Relaxed structures: In5As3S3

Biaxial strain was applied to In5As3S3 in the (010) plane. Positive strain is tensile. Indices refer to the conventional cell of the ordered crystal (Pmm2). The atoms and the rest of the lattice relaxed, so that the only stress is the imposed one.

In5As3S3 (Pmm2), relaxed in PBEsol (Quantum ESPRESSO):
{"group": "Pmm2", "cell": {"a": 4.167, "b": 12.466, "c": 5.958}, "sites": [["As", "1c", 0.5, 0, 0.2631], ["As", "2g", 0, 0.1777, 0.767], ["In", "1a", 0, 0, 0.0002], ["In", "2g", 0, 0.3473, 0.0299], ["In", "2h", 0.5, 0.1762, 0.5054], ["S", "1b", 0, 0.5, 0.7856], ["S", "2h", 0.5, 0.3447, 0.2783]]}

In5As3S3 (Pmm2), +1.2% biaxial strain in the (010) plane, relaxed in HSE06 (VASP):
{"group": "Pmm2", "cell": {"a": 4.24, "b": 12.484, "c": 6.082}, "sites": [["As", "1c", 0.5, 0, 0.2611], ["As", "2g", 0, 0.1758, 0.7641], ["In", "1a", 0, 0, 0.0042], ["In", "2g", 0, 0.3438, 0.0298], ["In", "2h", 0.5, 0.1735, 0.5093], ["S", "1b", 0, 0.5, 0.8015], ["S", "2h", 0.5, 0.3363, 0.2683]]}

In5As3S3 (Pmm2), +1.2% biaxial strain in the (010) plane, relaxed in PBEsol (Quantum ESPRESSO):
{"group": "Pmm2", "cell": {"a": 4.217, "b": 12.401, "c": 6.029}, "sites": [["As", "1c", 0.5, 0, 0.2611], ["As", "2g", 0, 0.177, 0.7643], ["In", "1a", 0, 0, 0.0024], ["In", "2g", 0, 0.3454, 0.0312], ["In", "2h", 0.5, 0.1756, 0.5073], ["S", "1b", 0, 0.5, 0.7928], ["S", "2h", 0.5, 0.3424, 0.2739]]}

In5As3S3 (Pmm2), +1.2% biaxial strain in the (010) plane, relaxed in r2SCAN (VASP):
{"group": "Pmm2", "cell": {"a": 4.241, "b": 12.468, "c": 6.065}, "sites": [["As", "1c", 0.5, 0, 0.2616], ["As", "2g", 0, 0.1763, 0.7644], ["In", "1a", 0, 0, 0.0041], ["In", "2g", 0, 0.3448, 0.0298], ["In", "2h", 0.5, 0.1746, 0.509], ["S", "1b", 0, 0.5, 0.7956], ["S", "2h", 0.5, 0.3395, 0.2711]]}

In5As3S3 (Pmm2), +2.4% biaxial strain in the (010) plane, relaxed in HSE06 (VASP):
{"group": "Pmm2", "cell": {"a": 4.29, "b": 12.422, "c": 6.154}, "sites": [["As", "1c", 0.5, 0, 0.2597], ["As", "2g", 0, 0.1752, 0.7619], ["In", "1a", 0, 0, 0.0062], ["In", "2g", 0, 0.3421, 0.0309], ["In", "2h", 0.5, 0.1731, 0.5108], ["S", "1b", 0, 0.5, 0.8079], ["S", "2h", 0.5, 0.3342, 0.2644]]}

In5As3S3 (Pmm2), +2.4% biaxial strain in the (010) plane, relaxed in PBEsol (Quantum ESPRESSO):
{"group": "Pmm2", "cell": {"a": 4.267, "b": 12.341, "c": 6.101}, "sites": [["As", "1c", 0.5, 0, 0.2594], ["As", "2g", 0, 0.1763, 0.7619], ["In", "1a", 0, 0, 0.0044], ["In", "2g", 0, 0.3435, 0.0324], ["In", "2h", 0.5, 0.175, 0.5089], ["S", "1b", 0, 0.5, 0.8], ["S", "2h", 0.5, 0.3401, 0.2698]]}

In5As3S3 (Pmm2), +2.4% biaxial strain in the (010) plane, relaxed in r2SCAN (VASP):
{"group": "Pmm2", "cell": {"a": 4.291, "b": 12.408, "c": 6.137}, "sites": [["As", "1c", 0.5, 0, 0.26], ["As", "2g", 0, 0.1757, 0.7621], ["In", "1a", 0, 0, 0.0059], ["In", "2g", 0, 0.343, 0.031], ["In", "2h", 0.5, 0.1741, 0.5105], ["S", "1b", 0, 0.5, 0.8023], ["S", "2h", 0.5, 0.3373, 0.2672]]}

In5As3S3 (Pmm2), +3.6% biaxial strain in the (010) plane, relaxed in HSE06 (VASP):
{"group": "Pmm2", "cell": {"a": 4.34, "b": 12.367, "c": 6.226}, "sites": [["As", "1c", 0.5, 0, 0.2586], ["As", "2g", 0, 0.1747, 0.76], ["In", "1a", 0, 0, 0.0079], ["In", "2g", 0, 0.3404, 0.0319], ["In", "2h", 0.5, 0.1728, 0.512], ["S", "1b", 0, 0.5, 0.8141], ["S", "2h", 0.5, 0.3321, 0.2608]]}

In5As3S3 (Pmm2), +3.6% biaxial strain in the (010) plane, relaxed in PBEsol (Quantum ESPRESSO):
{"group": "Pmm2", "cell": {"a": 4.317, "b": 12.284, "c": 6.172}, "sites": [["As", "1c", 0.5, 0, 0.2579], ["As", "2g", 0, 0.1756, 0.7597], ["In", "1a", 0, 0, 0.0062], ["In", "2g", 0, 0.3416, 0.0335], ["In", "2h", 0.5, 0.1745, 0.5103], ["S", "1b", 0, 0.5, 0.8071], ["S", "2h", 0.5, 0.3378, 0.2659]]}

In5As3S3 (Pmm2), +3.6% biaxial strain in the (010) plane, relaxed in r2SCAN (VASP):
{"group": "Pmm2", "cell": {"a": 4.342, "b": 12.351, "c": 6.209}, "sites": [["As", "1c", 0.5, 0, 0.2587], ["As", "2g", 0, 0.1752, 0.76], ["In", "1a", 0, 0, 0.0075], ["In", "2g", 0, 0.3412, 0.0321], ["In", "2h", 0.5, 0.1738, 0.5117], ["S", "1b", 0, 0.5, 0.8089], ["S", "2h", 0.5, 0.3353, 0.2635]]}

In5As3S3 (Pmm2), +3.6% biaxial strain in the (010) plane, other dimensions held, relaxed in HSE06 (VASP):
{"group": "Pmm2", "cell": {"a": 4.34, "b": 12.547, "c": 6.226}, "sites": [["As", "1c", 0.5, 0, 0.2586], ["As", "2g", 0, 0.1742, 0.7606], ["In", "1a", 0, 0, 0.0067], ["In", "2g", 0, 0.3399, 0.031], ["In", "2h", 0.5, 0.1714, 0.5111], ["S", "1b", 0, 0.5, 0.8198], ["S", "2h", 0.5, 0.3288, 0.2598]]}

In5As3S3 (Pmm2), +3.6% biaxial strain in the (010) plane, other dimensions held, relaxed in PBEsol (Quantum ESPRESSO):
{"group": "Pmm2", "cell": {"a": 4.317, "b": 12.466, "c": 6.172}, "sites": [["As", "1c", 0.5, 0, 0.2579], ["As", "2g", 0, 0.1751, 0.7604], ["In", "1a", 0, 0, 0.005], ["In", "2g", 0, 0.3409, 0.0325], ["In", "2h", 0.5, 0.1729, 0.5094], ["S", "1b", 0, 0.5, 0.8128], ["S", "2h", 0.5, 0.3342, 0.2649]]}

In5As3S3 (Pmm2), +3.6% biaxial strain in the (010) plane, other dimensions held, relaxed in r2SCAN (VASP):
{"group": "Pmm2", "cell": {"a": 4.342, "b": 12.535, "c": 6.209}, "sites": [["As", "1c", 0.5, 0, 0.2585], ["As", "2g", 0, 0.1747, 0.7606], ["In", "1a", 0, 0, 0.0061], ["In", "2g", 0, 0.3406, 0.0313], ["In", "2h", 0.5, 0.1721, 0.5107], ["S", "1b", 0, 0.5, 0.8149], ["S", "2h", 0.5, 0.3318, 0.2626]]}
